Relaxed surfaces of BaBi2Nb2O9 (Cmc21)

Miller indices refer to the conventional cell with roughly a = 25.1 Å, b = 5.6 Å, c = 5.7 Å. A slab's termination, or an adsorbate's site, needn't be the most stable one. Unless it was free, the lattice is the bulk crystal's, which may come from another functional.

A (110) slab (4 Ba, 8 Bi, 8 Nb and 36 O atoms), relaxed in r2SCAN with the first 22 atoms held:
56
Lattice="5.6899 0 0 0 12.8459 0 0 0 27.6622" pbc="T T F"
O 2.672 6.141 11.635
Nb 2.914 7.962 11.985
O 4.538 3.636 12.428
O 2.752 10.062 12.435
O 1.693 3.625 12.48
Ba 5.683 10.058 12.453
Nb 2.914 12.152 12.929
O 2.672 1.101 13.393
O 1.337 7.833 13.405
O 4.182 7.835 13.396
Bi 0.631 2.114 13.596
Bi 3.476 4.536 14.066
O 5.517 5.548 14.27
O 1.337 11.661 14.266
O 4.182 11.663 14.257
Nb 0.069 7.343 14.734
O 1.693 3.013 15.234
O 4.538 3.025 15.182
Ba 2.838 9.437 15.21
O 5.597 9.434 15.227
Nb 0.069 11.534 15.677
O 5.517 0.508 16.027
O 5.666 8.721 7.853
Bi 5.574 3.356 8.531
O 1.798 0.174 9.089
O 0.278 6.128 9.167
Nb 0.072 7.927 9.403
Ba 2.954 10.647 9.427
O 5.014 1.533 9.526
O 5.537 11.073 9.574
O 4.164 4.128 9.774
O 1.309 3.666 9.986
Nb 0.315 12.767 10.077
O 1.522 8.546 10.502
O 4.254 8.389 10.576
Bi 3.19 2.63 10.933
Bi 0.519 5.128 11.389
O 4.038 12.392 11.465
O 1.186 12.453 11.726
O 4.031 7.042 15.936
O 1.193 7.103 16.197
Bi 3.364 1.521 16.274
Bi 0.345 4.02 16.729
O 1.409 11.106 17.086
O 4.367 10.949 17.16
Nb 3.16 6.729 17.586
O 4.154 2.983 17.677
O 1.319 2.522 17.888
O 2.169 5.116 18.136
O 2.692 8.422 18.088
Ba 0.109 8.848 18.236
Nb 2.917 11.568 18.259
O 3.123 0.522 18.496
O 4.643 6.476 18.573
Bi 2.73 3.294 19.132
O 2.821 10.774 19.809

A (111) slab (6 Ba, 12 Bi, 12 Nb and 54 O atoms), relaxed in r2SCAN with the first 34 atoms held:
84
Lattice="8.0133 0 0 1.9866 12.6913 0 0 0 28.7465" pbc="T T F"
Bi 1.568 5.6 12.296
Bi 5.523 5.591 12.347
O 3.04 8.709 12.305
O 7.036 8.662 12.3
Ba 5.098 10.637 12.671
Ba 9.101 10.636 12.674
O 3.04 12.583 12.924
O 7.036 12.63 12.934
O 1.321 4.109 13.836
Bi 3.536 2.841 13.936
Bi 7.595 2.849 13.885
O 5.29 4.095 13.872
O 3.034 6.395 13.861
O 6.955 6.382 13.946
O 9.062 8.347 14.271
O 5.053 8.392 14.289
Nb 3.165 8.192 14.363
Nb 7.168 8.191 14.366
O 3.034 10.328 14.605
O 7.069 10.332 14.576
O 5.053 12.266 14.909
O 9.062 12.314 14.905
Nb 3.165 12.433 15.041
Nb 7.168 12.433 15.044
O 1.047 1.605 15.124
O 4.968 1.591 15.209
O 7.348 3.785 15.813
O 3.304 3.787 15.852
Bi 1.55 4.959 16.304
Bi 5.608 4.967 16.252
O 3.062 8.029 16.256
O 7.08 8.077 16.261
Ba 5.128 10.004 16.63
Ba 9.138 10.005 16.627
O 3.245 4.944 8.016
O 7.272 4.946 8.022
Bi 1.557 6.128 8.295
Bi 5.576 6.123 8.281
O 6.918 7.407 9.44
O 2.911 7.396 9.47
Bi 3.356 3.546 9.802
Bi 7.35 3.553 9.828
O 1.256 4.779 9.895
O 5.264 4.77 9.871
O 4.991 9.067 10.3
O 8.994 9.061 10.307
Nb 3.131 8.994 10.47
Nb 7.134 8.984 10.472
O 2.981 10.949 10.466
O 6.991 10.944 10.506
O 1.056 1.987 10.641
O 5.074 1.981 10.591
O 3.044 0.099 10.892
O 7.049 0.096 10.904
Nb 1.159 0.207 11.089
Nb 5.165 0.213 11.091
O 3.293 4.437 11.763
O 7.273 4.44 11.793
O 7.065 12.01 16.816
O 3.037 12.069 16.828
Bi 3.929 2.016 17.676
Bi 7.892 1.973 17.702
O 1.372 3.366 17.723
O 5.441 3.387 17.697
O 7.075 5.783 17.742
O 2.988 5.769 17.815
O 5.086 7.778 18.268
O 9.091 7.827 18.284
Nb 3.145 7.525 18.412
Nb 7.156 7.53 18.407
O 3.094 9.745 18.481
O 7.059 9.733 18.508
O 9.093 11.534 18.919
O 5.088 11.595 18.913
O 5.107 0.913 19.041
O 1.002 0.906 19.123
Nb 3.16 11.671 19.177
Nb 7.167 11.671 19.168
O 3.102 7.589 20.237
O 7.107 7.557 20.23
Ba 5.136 9.267 20.66
Ba 9.133 9.269 20.669
O 3.113 11.097 20.887
O 7.11 11.128 20.886

A (011) slab (12 Ba, 24 Bi, 24 Nb and 108 O atoms), relaxed in r2SCAN with the first 65 atoms held:
168
Lattice="8.0133 0 0 0 25.0645 0 0 0 29.6487" pbc="T T F"
O 7.277 6.27 11.945
O 7.277 18.794 11.945
Bi 1.568 7.499 12.154
Bi 5.523 7.499 12.206
Bi 1.568 17.566 12.154
Bi 5.523 17.566 12.206
O 3.034 8.532 13.574
O 3.034 16.533 13.574
Ba 3.111 0 13.732
Ba 7.114 0 13.736
O 1.053 1.962 13.675
O 5.049 2.009 13.678
O 6.955 8.532 13.66
O 1.049 10.523 13.671
O 5.053 10.571 13.682
O 3.034 12.532 13.688
O 7.069 12.532 13.659
O 1.049 14.541 13.671
O 5.053 14.494 13.682
O 6.955 16.533 13.66
O 1.053 23.103 13.675
O 5.049 23.055 13.678
Nb 3.165 10.385 13.786
Nb 7.168 10.385 13.789
Nb 3.165 14.68 13.786
Nb 7.168 14.68 13.789
O 1.321 6.27 13.91
O 5.29 6.262 13.948
O 1.321 18.794 13.91
O 5.29 18.803 13.948
Bi 3.536 5.033 14.209
Bi 7.595 5.033 14.157
Bi 3.536 20.031 14.209
Bi 7.595 20.031 14.157
O 1.047 4.001 15.577
O 1.047 21.064 15.577
O 1.047 0 15.691
O 5.083 0 15.662
O 3.067 1.962 15.685
O 7.076 2.009 15.674
O 4.968 4.001 15.663
O 3.062 10.523 15.681
O 7.08 10.571 15.679
Ba 1.124 12.532 15.736
Ba 5.128 12.532 15.739
O 3.062 14.541 15.681
O 7.08 14.494 15.679
O 4.968 21.064 15.663
O 3.067 23.103 15.685
O 7.076 23.055 15.674
Nb 1.178 2.148 15.789
Nb 5.182 2.148 15.792
Nb 1.178 22.917 15.789
Nb 5.182 22.917 15.792
O 7.348 6.262 15.913
O 7.348 18.803 15.913
O 3.304 6.27 15.951
O 3.304 18.794 15.951
Bi 1.55 7.499 16.213
Bi 5.608 7.499 16.16
Bi 1.55 17.566 16.213
Bi 5.608 17.566 16.16
O 7.074 8.532 17.58
O 7.074 16.533 17.58
O 3.096 12.532 17.665
O 3.238 6.126 8.067
O 7.266 6.11 8.073
Bi 1.537 7.323 8.117
Bi 5.565 7.308 8.103
Bi 1.537 17.741 8.117
Bi 5.565 17.756 8.103
O 3.238 18.939 8.067
O 7.266 18.954 8.073
O 2.856 8.83 9.014
O 6.869 8.83 8.985
O 2.856 16.235 9.014
O 6.869 16.235 8.985
O 2.887 12.532 9.406
O 0.923 10.659 9.504
O 4.935 10.661 9.495
O 6.899 12.532 9.466
O 0.923 14.405 9.504
O 4.935 14.403 9.495
Nb 3.084 10.578 9.698
Nb 7.087 10.566 9.707
Nb 3.084 14.487 9.698
Nb 7.087 14.498 9.707
O 5.263 6.306 9.937
O 5.263 18.759 9.937
O 1.236 6.322 9.956
O 1.236 18.743 9.956
Bi 3.357 5.036 10.062
Bi 7.352 5.062 10.11
Bi 3.357 20.029 10.062
Bi 7.352 20.003 10.11
O 1.09 3.659 11.031
O 5.096 3.652 10.999
O 1.09 21.406 11.031
O 5.096 21.413 10.999
O 1.05 0 11.483
O 5.063 0 11.522
O 7.003 10.508 11.542
O 3.006 10.556 11.535
O 3.006 14.509 11.535
O 7.003 14.557 11.542
O 3.073 1.881 11.661
O 7.077 1.889 11.672
O 3.073 23.183 11.661
O 7.077 23.176 11.672
Nb 1.182 1.974 11.807
Nb 5.186 1.982 11.811
O 3.292 6.251 11.848
Ba 1.067 12.532 11.782
Ba 5.081 12.532 11.783
O 3.292 18.813 11.848
Nb 1.182 23.091 11.807
Nb 5.186 23.082 11.811
O 2.965 8.541 17.545
O 2.965 16.524 17.545
O 5.064 2.008 17.626
O 1.041 2.058 17.629
O 1.041 23.006 17.629
O 5.064 23.056 17.626
O 1.068 10.64 17.728
O 5.075 10.569 17.717
O 7.04 12.532 17.655
O 1.068 14.424 17.728
O 5.075 14.495 17.717
Ba 3.101 0 17.815
Ba 7.114 0 17.812
O 5.444 6.136 17.825
O 5.444 18.929 17.825
O 1.391 6.119 17.859
Nb 3.132 10.394 17.936
Nb 7.143 10.397 17.941
Nb 3.132 14.67 17.936
Nb 7.143 14.667 17.941
O 1.391 18.946 17.859
Bi 3.879 4.841 17.968
Bi 7.849 4.819 18.008
Bi 3.879 20.223 17.968
Bi 7.849 20.246 18.008
O 1.063 0 19.636
O 5.026 3.949 19.574
O 0.936 3.955 19.643
O 0.936 21.109 19.643
O 5.026 21.115 19.574
O 5.035 0 19.654
O 3.091 10.692 19.722
O 7.098 10.705 19.725
O 3.091 14.373 19.722
O 7.098 14.359 19.725
O 3.056 1.918 19.755
O 7.064 1.87 19.766
Ba 1.111 12.532 19.804
Ba 5.115 12.532 19.791
O 3.056 23.147 19.755
O 7.064 23.194 19.766
Nb 1.127 2.103 19.972
Nb 5.137 2.1 19.963
Nb 1.127 22.962 19.972
Nb 5.137 22.964 19.963
O 5.082 1.808 21.749
O 5.082 23.256 21.749
O 1.08 1.786 21.754
O 1.08 23.279 21.754
Ba 3.11 0 21.874
Ba 7.107 0 21.882

A (310) slab (6 Ba, 12 Bi, 12 Nb and 54 O atoms), relaxed in r2SCAN with the first 52 atoms held:
84
Lattice="5.6899 0 0 0 15.1226 0 0 0 32.0687" pbc="T T F"
O 5.517 6.629 12.378
O 2.752 1.712 12.51
Ba 5.683 1.702 12.525
O 1.331 4.153 12.487
O 4.176 4.158 12.479
O 4.538 9.281 12.507
O 1.693 9.251 12.552
O 5.517 11.963 12.576
O 1.337 14.406 12.602
O 4.182 14.411 12.595
Bi 3.476 7.472 12.976
Nb 2.914 3.48 13.731
Nb 0.069 13.466 13.662
Bi 0.631 9.474 14.417
O 1.337 2.535 14.798
O 4.182 2.54 14.79
O 2.672 4.983 14.817
O 4.538 7.695 14.841
Ba 2.838 0.121 14.867
O 5.597 0.111 14.882
O 1.693 7.665 14.885
O 1.331 12.788 14.914
O 4.176 12.793 14.906
O 2.672 10.316 15.015
Bi 0.631 5.852 15.375
Nb 2.914 11.885 16.003
Nb 0.069 1.903 16.066
Bi 3.476 7.936 16.694
O 5.517 3.471 17.054
O 1.331 0.995 17.163
O 4.176 1 17.155
O 1.693 6.093 17.228
O 4.538 6.123 17.183
O 2.752 13.677 17.186
Ba 5.683 13.667 17.201
O 5.517 8.805 17.252
O 1.337 11.248 17.278
O 4.182 11.253 17.271
Bi 3.476 4.314 17.652
Nb 0.069 10.308 18.338
Nb 2.914 0.322 18.407
Bi 0.631 6.316 19.093
O 2.672 1.825 19.493
O 4.538 4.537 19.517
Ba 2.838 12.085 19.543
O 1.337 14.499 19.474
O 4.182 14.504 19.466
O 1.693 4.507 19.561
O 1.331 9.63 19.59
O 4.176 9.635 19.582
O 5.597 12.075 19.558
O 2.672 7.158 19.691
O 0.053 1.651 7.626
O 0.23 13.905 8.435
Nb 0.062 0.539 8.953
Ba 2.97 3.444 9.966
O 5.383 4.048 10.015
O 4.225 0.793 10.169
O 1.481 0.92 10.195
Bi 0.494 12.489 10.241
O 1.703 10.71 10.268
O 4.674 10.691 10.268
O 1.831 5.908 10.412
O 2.635 13.392 10.537
Bi 0.37 9.057 10.811
Nb 0.406 5.196 11.289
Nb 2.893 15.058 11.347
Bi 3.325 11.072 11.881
Bi 0.48 2.716 20.188
Nb 0.048 13.852 20.722
Nb 3.251 8.592 20.78
Bi 3.215 4.731 21.258
O 5.48 0.396 21.532
O 4.676 7.88 21.657
Bi 3.339 1.298 21.828
O 1.829 3.097 21.801
O 4.548 3.078 21.801
O 4.326 12.868 21.874
O 1.38 12.995 21.9
O 2.538 9.74 22.054
Ba 0.125 10.344 22.103
Nb 2.907 13.249 23.116
O 3.075 15.005 23.634
O 2.898 12.137 24.442

A (311) slab (6 Ba, 12 Bi, 12 Nb and 54 O atoms), relaxed in r2SCAN with the first 33 atoms held:
84
Lattice="8.0133 0 0 -2.0536 13.8987 0 0 0 27.5238" pbc="T T F"
O -1.058 9.311 11.437
O 2.982 0.364 11.59
Ba 1.124 4.806 11.579
Ba 5.128 4.805 11.582
O -0.933 6.6 12.376
O 3.062 6.642 12.399
Nb 3.195 1.979 12.508
Nb 7.205 1.98 12.505
O 1.08 2.193 12.492
O 5.089 2.155 12.461
O 1.321 11.242 12.64
O 5.29 11.233 12.678
O 3.096 3.972 13.319
O 7.074 3.959 13.345
Bi 3.536 12.228 13.445
Bi -0.418 12.25 13.398
Bi 5.608 9.161 14.138
O 1.08 5.731 14.188
O 5.089 5.778 14.199
Bi 1.55 9.139 14.186
O 3.107 1.33 14.292
O 7.103 1.286 14.274
Nb -0.808 5.853 14.363
Nb 3.195 5.852 14.365
O -0.665 10.383 14.45
O 3.304 10.359 14.481
O -0.939 7.616 14.972
O 2.982 7.579 15.05
O 1.047 12.568 15.125
Ba 1.154 3.072 15.195
Ba 5.165 3.074 15.192
O 4.968 12.53 15.203
O 3.107 4.867 15.989
O 3.071 2.327 7.893
O 7.012 1.952 8.413
O 1.009 3.978 8.842
Nb 3.14 3.715 8.919
O 5.104 4.028 8.864
Nb 7.126 3.621 8.995
O 1.259 12.687 9.129
O 5.47 12.757 9.147
O 3.02 5.872 9.583
Bi 3.798 13.847 9.65
O 7.106 5.877 9.745
Bi -0.379 13.792 9.763
O 3.185 9.294 10.315
Bi 1.492 10.93 10.43
Bi 5.467 10.852 10.528
Nb 3.203 7.435 10.62
O 5.092 7.455 10.632
O 3.083 3.076 10.694
O 1.082 7.616 10.688
O 7.102 3.2 10.816
Nb -0.807 7.479 10.771
O 3.342 12.037 10.93
O -0.734 12.087 11.03
O 7.006 0.458 11.463
Nb 3.21 0.223 16.149
O 1.123 0.46 16.139
O 7.034 5.123 16.106
Nb 7.21 0.226 16.157
O 5.134 0.507 16.167
O 1.401 9.689 16.222
O 5.409 9.696 16.213
Bi -0.569 10.422 16.811
Bi 3.472 10.518 16.778
O 7.159 2.301 16.939
O 3.106 2.249 16.979
Bi 6.076 6.996 17.389
Bi 2.073 7.176 17.381
O -0.55 8.532 17.766
O 3.421 8.679 17.834
O 1.139 3.941 17.893
O 5.158 3.87 17.89
O 1.089 13.523 17.906
O 5.09 13.581 17.929
Nb 3.233 3.941 18.112
Nb 7.242 3.912 18.175
O 3.202 5.857 18.529
O 7.083 5.782 18.722
Ba 1.205 1.209 18.834
Ba 5.172 1.218 18.845
O 7.191 2.849 19.632
O 3.155 2.932 19.612

A (110) slab (4 Ba, 8 Bi, 8 Nb and 36 O atoms), relaxed in RPBE with the first 30 atoms held:
56
Lattice="5.9292 0 0 0 13.2848 0 0 0 27.9383" pbc="T T F"
Bi 0.857 2.255 10.863
Bi 3.821 4.674 11.405
O 4.259 12.037 11.532
O 1.294 12.022 11.597
O 5.686 5.896 11.679
Nb 0.072 7.72 12.088
O 1.894 3.147 12.551
O 4.858 3.147 12.551
Ba 2.931 9.789 12.551
O 5.712 9.789 12.551
Nb 0.072 11.858 13.015
O 5.686 0.398 13.424
O 1.294 7.556 13.505
O 4.259 7.541 13.571
Bi 3.821 1.619 13.698
Bi 0.857 4.039 14.24
O 1.294 11.401 14.367
O 4.259 11.387 14.433
O 2.721 5.26 14.514
Nb 3.036 7.085 14.923
O 1.894 2.511 15.387
O 4.858 2.511 15.387
O 2.748 9.153 15.387
Ba 5.896 9.153 15.387
Nb 3.036 11.222 15.851
O 4.259 6.92 16.341
O 2.721 13.047 16.26
O 1.294 6.906 16.406
Bi 0.857 0.983 16.533
Bi 3.821 3.403 17.076
O 4.443 8.805 8.024
O 2.467 6.8 8.695
O 4.381 12.518 8.796
Nb 3.186 8.425 9.236
Bi 0.558 5.465 9.282
Ba 5.907 10.471 9.531
O 2.593 10.433 9.574
O 5.009 3.91 9.824
O 1.873 3.956 9.853
Nb 3.155 12.414 10.09
O 2.489 0.892 10.192
O 1.22 8.174 10.71
O 4.276 8.175 10.749
O 1.311 10.767 17.19
O 4.184 10.768 17.228
O 5.454 4.766 17.746
Nb 0.19 6.529 17.848
O 2.044 1.747 18.114
O 4.838 1.702 18.086
Ba 2.942 8.471 18.407
O 5.557 8.51 18.364
Bi 3.522 0.192 18.657
Nb 0.222 10.517 18.702
O 1.416 6.424 19.143
O 5.432 12.142 19.244
O 1.478 10.138 19.914

A (110) slab (4 Ba, 8 Bi, 8 Nb and 36 O atoms), relaxed in RPBE with the first 42 atoms held:
56
Lattice="5.9292 0 0 0 13.2848 0 0 0 27.9383" pbc="T T F"
O 4.443 8.805 6.774
O 2.467 6.8 7.445
O 4.381 12.518 7.546
Bi 0.558 5.465 8.032
Nb 3.186 8.425 7.986
O 2.593 10.433 8.324
Ba 5.907 10.471 8.281
O 5.009 3.91 8.574
O 1.873 3.956 8.603
Nb 3.155 12.414 8.84
O 2.489 0.892 8.942
O 1.22 8.174 9.46
O 4.276 8.175 9.499
Bi 0.857 2.255 9.613
Bi 3.821 4.674 10.155
O 1.294 12.022 10.347
O 4.259 12.037 10.282
O 5.686 5.896 10.429
Nb 0.072 7.72 10.838
O 1.894 3.147 11.301
O 4.858 3.147 11.301
Ba 2.931 9.789 11.301
O 5.712 9.789 11.301
Nb 0.072 11.858 11.765
O 5.686 0.398 12.174
O 4.259 7.541 12.321
O 1.294 7.556 12.255
Bi 3.821 1.619 12.448
Bi 0.857 4.039 12.99
O 1.294 11.401 13.117
O 4.259 11.387 13.183
O 2.721 5.26 13.264
Nb 3.036 7.085 13.673
O 1.894 2.511 14.137
O 4.858 2.511 14.137
O 2.748 9.153 14.137
Ba 5.896 9.153 14.137
Nb 3.036 11.222 14.601
O 2.721 13.047 15.01
O 4.259 6.92 15.091
O 1.294 6.906 15.156
Bi 0.857 0.983 15.283
Bi 3.74 3.256 15.898
O 1.29 10.78 15.952
O 4.168 10.797 15.999
O 5.4 4.757 16.505
Nb 0.16 6.493 16.579
O 4.835 1.572 16.842
O 2.066 1.711 16.87
O 5.547 8.523 17.118
Ba 2.93 8.42 17.158
Bi 3.53 0.037 17.404
Nb 0.229 10.479 17.476
O 1.369 6.407 17.894
O 5.391 12.077 18.077
O 1.512 10.114 18.663

A (110) slab with H added as an adsorbate (4 Ba, 8 Bi, 1 H, 8 Nb and 36 O atoms, net moment 1 μB), relaxed in RPBE with the first 42 atoms held:
57
Lattice="5.9292 0 0 0 13.2848 0 0 0 27.9383" pbc="T T F"
O 4.443 8.805 6.774
O 2.467 6.8 7.445
O 4.381 12.518 7.546
Bi 0.558 5.465 8.032
Nb 3.186 8.425 7.986
O 2.593 10.433 8.324
Ba 5.907 10.471 8.281
O 5.009 3.91 8.574
O 1.873 3.956 8.603
Nb 3.155 12.414 8.84
O 2.489 0.892 8.942
O 1.22 8.174 9.46
O 4.276 8.175 9.499
Bi 0.857 2.255 9.613
Bi 3.821 4.674 10.155
O 1.294 12.022 10.347
O 4.259 12.037 10.282
O 5.686 5.896 10.429
Nb 0.072 7.72 10.838
O 1.894 3.147 11.301
O 4.858 3.147 11.301
Ba 2.931 9.789 11.301
O 5.712 9.789 11.301
Nb 0.072 11.858 11.765
O 5.686 0.398 12.174
O 4.259 7.541 12.321
O 1.294 7.556 12.255
Bi 3.821 1.619 12.448
Bi 0.857 4.039 12.99
O 1.294 11.401 13.117
O 4.259 11.387 13.183
O 2.721 5.26 13.264
Nb 3.036 7.085 13.673
O 1.894 2.511 14.137
O 4.858 2.511 14.137
O 2.748 9.153 14.137
Ba 5.896 9.153 14.137
Nb 3.036 11.222 14.601
O 2.721 13.047 15.01
O 4.259 6.92 15.091
O 1.294 6.906 15.156
Bi 0.857 0.983 15.283
Bi 3.847 3.324 15.899
O 1.282 10.727 15.985
O 4.202 10.706 15.967
O 5.453 4.722 16.461
Nb 0.18 6.506 16.579
O 4.851 1.717 16.958
O 1.835 1.861 17.059
Ba 2.931 8.472 17.096
O 5.55 8.467 17.12
Nb 0.186 10.457 17.462
H 1.098 2.275 17.55
O 1.398 6.374 17.875
Bi 3.822 0.261 18.184
O 5.422 12.083 18.165
O 1.42 10.024 18.675

A (110) slab with H added as an adsorbate (4 Ba, 8 Bi, 1 H, 8 Nb and 36 O atoms, net moment 1 μB), relaxed in RPBE with the first 42 atoms held:
57
Lattice="5.9292 0 0 0 13.2848 0 0 0 27.9383" pbc="T T F"
O 4.443 8.805 6.774
O 2.467 6.8 7.445
O 4.381 12.518 7.546
Bi 0.558 5.465 8.032
Nb 3.186 8.425 7.986
O 2.593 10.433 8.324
Ba 5.907 10.471 8.281
O 5.009 3.91 8.574
O 1.873 3.956 8.603
Nb 3.155 12.414 8.84
O 2.489 0.892 8.942
O 1.22 8.174 9.46
O 4.276 8.175 9.499
Bi 0.857 2.255 9.613
Bi 3.821 4.674 10.155
O 1.294 12.022 10.347
O 4.259 12.037 10.282
O 5.686 5.896 10.429
Nb 0.072 7.72 10.838
O 1.894 3.147 11.301
O 4.858 3.147 11.301
Ba 2.931 9.789 11.301
O 5.712 9.789 11.301
Nb 0.072 11.858 11.765
O 5.686 0.398 12.174
O 4.259 7.541 12.321
O 1.294 7.556 12.255
Bi 3.821 1.619 12.448
Bi 0.857 4.039 12.99
O 1.294 11.401 13.117
O 4.259 11.387 13.183
O 2.721 5.26 13.264
Nb 3.036 7.085 13.673
O 1.894 2.511 14.137
O 4.858 2.511 14.137
O 2.748 9.153 14.137
Ba 5.896 9.153 14.137
Nb 3.036 11.222 14.601
O 2.721 13.047 15.01
O 4.259 6.92 15.091
O 1.294 6.906 15.156
Bi 0.857 0.983 15.283
Bi 3.656 3.223 15.885
O 1.317 10.721 15.971
O 4.218 10.687 16.004
Nb 5.927 6.623 16.487
O 2.097 1.851 16.844
O 5.237 4.982 16.79
O 4.892 1.772 16.868
O 5.452 8.423 17.103
Ba 2.81 8.602 17.211
Nb 0.075 10.667 17.38
Bi 3.62 0.48 18.017
O 1.378 6.451 17.976
O 5.523 12.337 17.968
H 1.351 5.61 18.457
O 1.137 10.039 18.686
